Relaxed structures: R-3m BaSiF6(11-20) on R-3m CuRhO2(01-12)

2 cells of BaSiF6(11-20) on 3 of CuRhO2(01-12), with [0001] along [20-2-1]; the film is strained by +0.2% and −4.0% in the plane and +1.3% along its normal. The learned potential PET-MAD placed the film on the substrate, for up to three pairs of terminations. DFT then relaxed up to 6 Å on each side of the interface, with the rest of the substrate held and the rest of the film rigid, and the same atoms of each slab alone.

The interface (12 Ba, 27 Cu, 72 F, 54 O, 27 Rh and 12 Si atoms), relaxed in r2SCAN+rVV10:
204
Lattice="3.0719 5.9614 0 -6.1438 5.9614 0 0 0 57.6" pbc="T T F"
O -0.004 1.341 7.144
O -3.076 7.302 7.144
O -0.004 7.302 7.144
Rh -1.54 2.519 7.617
Rh -4.612 8.481 7.617
Rh -1.54 8.481 7.617
Cu -3.076 5.627 7.805
Cu -0.004 5.627 7.805
Cu -3.076 11.588 7.805
O -3.076 3.828 8.137
O -0.004 3.828 8.137
O -3.076 9.789 8.137
O -1.535 2.162 9.579
O -4.607 8.123 9.579
O -1.535 8.123 9.579
Cu -4.605 6.34 10.041
Cu -1.533 6.34 10.041
Cu 1.539 6.34 10.041
Rh -3.073 3.388 10.133
Rh -0.001 3.388 10.133
Rh -3.073 9.349 10.133
O -4.609 4.618 10.679
O -1.537 4.618 10.679
O 1.535 4.618 10.679
O 0 2.958 12.141
O -3.072 8.919 12.141
O 0 8.919 12.141
Cu 0 1.212 12.685
Rh -1.536 4.193 12.685
Rh 1.536 4.193 12.685
Cu -3.072 7.174 12.685
Cu 0 7.174 12.685
Rh -1.536 10.155 12.685
O -3.072 5.428 13.229
O 0 5.428 13.229
O -3.072 11.39 13.229
O -1.536 3.749 14.681
O 1.536 3.749 14.681
O -1.536 9.711 14.681
Cu -1.536 2.004 15.225
Rh -3.072 4.985 15.225
Rh 0 4.985 15.225
Cu -4.608 7.965 15.225
Cu -1.536 7.965 15.225
Rh -3.072 10.946 15.225
O -4.608 6.22 15.769
O -1.536 6.22 15.769
O 1.536 6.22 15.769
O -3.072 4.541 17.221
O 0 4.541 17.221
O -3.072 10.502 17.221
Cu 0 2.796 17.765
Rh -4.608 5.776 17.765
Rh -1.536 5.776 17.765
Rh 1.536 5.776 17.765
Cu -3.072 8.757 17.765
Cu 0 8.757 17.765
O 0 1.05 18.309
O -3.072 7.011 18.309
O 0 7.011 18.309
O -4.608 5.332 19.761
O -1.536 5.332 19.761
O 1.536 5.332 19.761
Rh 0 0.606 20.305
Cu -1.536 3.587 20.305
Cu 1.536 3.587 20.305
Rh -3.072 6.568 20.305
Rh 0 6.568 20.305
Cu -1.536 9.548 20.305
O -1.536 1.841 20.849
O -4.608 7.803 20.849
O -1.536 7.803 20.849
O 0 0.163 22.301
O -3.072 6.124 22.301
O 0 6.124 22.301
Cu -3.072 4.378 22.845
Cu 0 4.378 22.845
Rh -4.608 7.359 22.845
Rh -1.536 7.359 22.845
Rh 1.536 7.359 22.845
Cu -3.072 10.34 22.845
O 0 2.633 23.389
O -3.072 8.594 23.389
O 0 8.594 23.389
O -4.602 6.905 24.838
O -1.536 6.912 24.845
O 1.529 6.905 24.839
Rh 0.001 2.168 25.392
Rh -3.075 8.141 25.393
Rh 0.002 8.138 25.39
Cu -4.61 5.184 25.499
Cu -1.512 5.182 25.496
Cu 1.512 5.179 25.488
O -1.514 3.397 25.985
O 1.514 3.401 25.987
O -1.54 9.368 25.999
O 0.006 1.659 27.348
O -3.075 7.616 27.346
O 0.001 7.593 27.333
Cu -3.109 5.807 27.645
Cu 0.008 5.784 27.679
Cu -3.041 11.77 27.653
Rh -1.56 2.906 27.914
Rh -1.523 8.842 27.923
Rh -4.592 8.881 27.925
O -3.076 4.148 28.38
O -0.024 4.134 28.449
O -3.045 10.105 28.401
F -1.298 7.329 29.835
F -4.057 8.176 29.908
F -2.142 2.294 29.991
F 0.043 1.011 30.058
Ba -1.808 4.739 30.943
F 0.451 6.166 31.007
F -4.17 6.077 31.065
Si -0.241 7.711 31.11
F -0.967 9.243 31.136
Ba -3.421 10.534 31.115
F 0.37 3.097 31.241
Si -5.014 7.549 31.177
F -1.347 7.109 32.22
F -2.284 2.224 32.331
F -3.861 8.116 32.271
F 0.197 0.982 32.42
F -0.658 4.118 33.545
F -3.141 5.224 33.526
F 1.459 5.23 33.531
F -2.181 10.048 33.541
Ba -1.108 1.674 34.75
F 1.187 3.145 34.697
Si -4.182 4.65 34.724
Si 0.415 4.657 34.725
F -0.34 6.176 34.745
Ba -2.643 7.623 34.732
F -0.351 9.097 34.713
F -4.944 6.161 34.762
F -0.634 4.082 35.919
F -3.12 5.202 35.92
F 1.488 5.202 35.92
F -2.17 10.044 35.919
F 0.137 1.102 37.147
F -1.399 7.063 37.147
F -3.891 8.182 37.145
F 0.717 8.182 37.145
F 0.435 3.179 38.343
Ba -1.875 4.642 38.34
F -4.184 6.105 38.344
F 0.424 6.105 38.344
Si -4.948 7.623 38.341
Si -0.34 7.623 38.341
F -1.101 9.141 38.343
Ba -3.411 10.603 38.34
F 0.134 1.102 39.531
F -1.402 7.063 39.531
F -3.888 8.182 39.532
F 0.72 8.182 39.532
F -0.631 4.083 40.759
F -3.123 5.202 40.757
F 1.485 5.202 40.757
F -2.167 10.044 40.759
Ba -1.107 1.661 41.952
F 1.192 3.124 41.956
Si -4.18 4.642 41.953
Si 0.428 4.642 41.953
F -4.941 6.16 41.956
F -0.333 6.16 41.956
Ba -2.643 7.622 41.952
F -0.344 9.085 41.956
F -0.634 4.082 43.143
F -3.12 5.202 43.144
F 1.488 5.202 43.144
F -2.17 10.044 43.143
F 0.137 1.102 44.371
F -1.399 7.063 44.371
F -3.891 8.182 44.369
F 0.717 8.182 44.369
F 0.435 3.174 45.564
Ba -1.875 4.642 45.605
F -4.185 6.112 45.565
F 0.423 6.112 45.565
Si -4.948 7.623 45.554
Si -0.34 7.623 45.554
F -1.101 9.135 45.564
Ba -3.411 10.603 45.605
F 0.141 1.102 46.754
F -1.395 7.063 46.754
F -3.894 8.184 46.752
F 0.714 8.184 46.752
F -0.594 4.065 48.042
F -3.141 5.214 48.05
F 1.467 5.214 48.05
F -2.13 10.026 48.042
Ba -1.105 1.66 49.135
Ba -2.641 7.622 49.135
F 1.249 3.131 49.265
Si -4.178 4.64 49.288
Si 0.43 4.64 49.288
F -4.996 6.149 49.255
F -0.388 6.149 49.255
F -0.287 9.093 49.265
F -0.608 4.005 50.421
F -3.149 5.28 50.426
F 1.459 5.28 50.426
F -2.144 9.966 50.421

The strained slab of R-3m BaSiF6(11-20) alone (12 Ba, 72 F and 12 Si atoms), relaxed in r2SCAN+rVV10:
96
Lattice="3.0719 5.9614 0 -6.1438 5.9614 0 0 0 33.6" pbc="T T F"
F 0.153 1.026 6.525
F -1.383 6.987 6.524
F -3.926 8.261 6.52
F 0.682 8.261 6.52
F 0.37 3.17 7.69
F -4.136 6.113 7.682
F 0.472 6.113 7.682
Si -4.955 7.622 7.658
Si -0.347 7.622 7.657
F -1.166 9.131 7.69
Ba -1.883 4.642 7.81
Ba -3.419 10.603 7.81
F 0.164 1.085 8.902
F -1.372 7.047 8.902
F -3.92 8.197 8.895
F 0.688 8.197 8.895
F -0.637 4.083 10.191
F -3.135 5.205 10.191
F 1.473 5.205 10.191
F -2.173 10.045 10.191
Ba -1.117 1.663 11.34
Ba -2.653 7.624 11.34
F 1.18 3.132 11.379
Si -4.189 4.644 11.39
Si 0.418 4.644 11.39
F -4.951 6.156 11.38
F -0.343 6.156 11.379
F -0.356 9.093 11.379
F -0.643 4.084 12.573
F -3.13 5.204 12.574
F 1.478 5.204 12.574
F -2.179 10.046 12.573
F 0.128 1.104 13.801
F -1.408 7.065 13.801
F -3.9 8.184 13.8
F 0.708 8.184 13.8
F 0.426 3.181 14.998
Ba -1.885 4.644 14.994
F -4.193 6.106 14.998
F 0.415 6.106 14.998
Si -4.958 7.624 14.995
Si -0.35 7.624 14.995
F -1.11 9.143 14.998
Ba -3.42 10.605 14.994
F 0.125 1.103 16.185
F -1.411 7.065 16.185
F -3.898 8.184 16.186
F 0.71 8.184 16.186
F -0.64 4.085 17.413
F -3.132 5.203 17.412
F 1.476 5.203 17.412
F -2.176 10.046 17.413
Ba -1.117 1.663 18.606
F 1.183 3.126 18.61
Si -4.189 4.644 18.607
Si 0.418 4.644 18.607
F -4.95 6.162 18.61
F -0.342 6.162 18.61
Ba -2.652 7.624 18.606
F -0.353 9.087 18.61
F -0.643 4.084 19.797
F -3.13 5.204 19.798
F 1.478 5.204 19.798
F -2.179 10.046 19.797
F 0.128 1.104 21.025
F -1.408 7.065 21.025
F -3.9 8.184 21.024
F 0.708 8.184 21.024
F 0.426 3.175 22.218
F -4.194 6.114 22.219
F 0.414 6.114 22.219
Si -4.957 7.625 22.209
Si -0.35 7.625 22.209
F -1.11 9.137 22.218
Ba -1.884 4.644 22.259
Ba -3.42 10.605 22.259
F 0.132 1.103 23.408
F -1.404 7.065 23.408
F -3.903 8.186 23.407
F 0.705 8.186 23.407
F -0.603 4.067 24.697
F -3.151 5.216 24.704
F 1.457 5.216 24.704
F -2.139 10.028 24.697
Ba -1.114 1.662 25.79
Ba -2.65 7.624 25.79
F 1.24 3.133 25.919
Si -4.187 4.642 25.942
Si 0.421 4.642 25.942
F -5.005 6.151 25.91
F -0.397 6.151 25.91
F -0.296 9.095 25.919
F -0.617 4.007 27.075
F -3.158 5.282 27.08
F 1.45 5.282 27.08
F -2.153 9.968 27.075
